Relaxed crystal structures

Nb4O3N (Pm-3n), relaxed in r2SCAN:
{"group": "Pm-3n", "cell": {"a": 8.441}, "sites": [["Nb", "24k", 0, 0.2548, 0.2496], ["O", "12f", 0.246, 0, 0], ["N", "6c", 0.25, 0, 0.5], ["O", "6d", 0.25, 0.5, 0]]}

LiNb2CO2 (P-3m1), relaxed in r2SCAN:
{"group": "P-3m1", "cell": {"a": 3.101, "c": 7.55}, "sites": [["C", "1a", 0, 0, 0], ["Li", "1b", 0, 0, 0.5], ["Nb", "2d", "1/3", "2/3", 0.1571], ["O", "2d", "1/3", "2/3", 0.6696]]}

MgNb2CO2 (P-3m1), relaxed in r2SCAN:
{"group": "P-3m1", "cell": {"a": 3.131, "c": 7.677}, "sites": [["C", "1a", 0, 0, 0], ["Mg", "1b", 0, 0, 0.5], ["Nb", "2d", "1/3", "2/3", 0.1464], ["O", "2d", "1/3", "2/3", 0.6498]]}

Mg7Nb2O6N3 (P-3m1), relaxed in r2SCAN:
{"group": "P-3m1", "cell": {"a": 3.037, "c": 22.152}, "sites": [["N", "1a", 0, 0, 0], ["Nb", "2d", "1/3", "2/3", 0.0552], ["N", "2d", "1/3", "2/3", 0.8866], ["Mg", "2c", 0, 0, 0.1734], ["O", "2d", "1/3", "2/3", 0.228], ["Mg", "2d", "1/3", "2/3", 0.7176], ["O", "2c", 0, 0, 0.3368], ["Mg", "2d", "1/3", "2/3", 0.3912], ["O", "2d", "1/3", "2/3", 0.5544], ["Mg", "1b", 0, 0, 0.5]]}

Mg5Ti2Nb2C3O6 (P-3m1), relaxed in r2SCAN:
{"group": "P-3m1", "cell": {"a": 3.044, "c": 22.449}, "sites": [["C", "1a", 0, 0, 0], ["Nb", "2d", "1/3", "2/3", 0.0608], ["C", "2d", "1/3", "2/3", 0.8794], ["Ti", "2c", 0, 0, 0.1694], ["O", "2d", "1/3", "2/3", 0.2332], ["Mg", "2d", "1/3", "2/3", 0.7146], ["O", "2c", 0, 0, 0.3391], ["Mg", "2d", "1/3", "2/3", 0.3927], ["O", "2d", "1/3", "2/3", 0.5536], ["Mg", "1b", 0, 0, 0.5]]}

Mg5Ti2Nb2C3O6 (P-3m1), relaxed in r2SCANh:
{"group": "P-3m1", "cell": {"a": 3.036, "c": 22.39}, "sites": [["C", "1a", 0, 0, 0], ["Nb", "2d", "1/3", "2/3", 0.0608], ["C", "2d", "1/3", "2/3", 0.8792], ["Ti", "2c", 0, 0, 0.1694], ["O", "2d", "1/3", "2/3", 0.2332], ["Mg", "2d", "1/3", "2/3", 0.7145], ["O", "2c", 0, 0, 0.3392], ["Mg", "2d", "1/3", "2/3", 0.3928], ["O", "2d", "1/3", "2/3", 0.5536], ["Mg", "1b", 0, 0, 0.5]]}

Mg5Ti2Nb2C3O6 (P-3m1), relaxed in r2SCAN:
{"group": "P-3m1", "cell": {"a": 3.045, "c": 44.861}, "sites": [["O", "1a", 0, 0, 0], ["Ti", "2d", "1/3", "2/3", 0.0308], ["C", "2d", "1/3", "2/3", 0.9445], ["Nb", "2c", 0, 0, 0.0855], ["C", "2d", "1/3", "2/3", 0.1157], ["Nb", "2d", "1/3", "2/3", 0.854], ["C", "2c", 0, 0, 0.176], ["Ti", "2d", "1/3", "2/3", 0.2005], ["O", "2d", "1/3", "2/3", 0.7677], ["Mg", "2c", 0, 0, 0.2585], ["O", "2d", "1/3", "2/3", 0.2853], ["Mg", "2d", "1/3", "2/3", 0.6878], ["O", "2c", 0, 0, 0.339], ["Mg", "2d", "1/3", "2/3", 0.3658], ["O", "2d", "1/3", "2/3", 0.6073], ["Mg", "2c", 0, 0, 0.4195], ["O", "2d", "1/3", "2/3", 0.4463], ["Mg", "2d", "1/3", "2/3", 0.5268], ["O", "1b", 0, 0, 0.5]]}

Mg5Ti2Nb2C3O6 (P63/mmc), relaxed in r2SCAN:
{"group": "P6_3/mmc", "cell": {"a": 3.038, "c": 45.209}, "sites": [["Mg", "2a", 0, 0, 0], ["O", "4f", "1/3", "2/3", 0.0267], ["Mg", "4f", "1/3", "2/3", 0.9467], ["O", "4e", 0, 0, 0.08], ["Mg", "4f", "1/3", "2/3", 0.1066], ["O", "4f", "1/3", "2/3", 0.8674], ["Ti", "4e", 0, 0, 0.1642], ["C", "4f", "1/3", "2/3", 0.1884], ["Nb", "4f", "1/3", "2/3", 0.7821], ["C", "2b", 0, 0, 0.25]]}
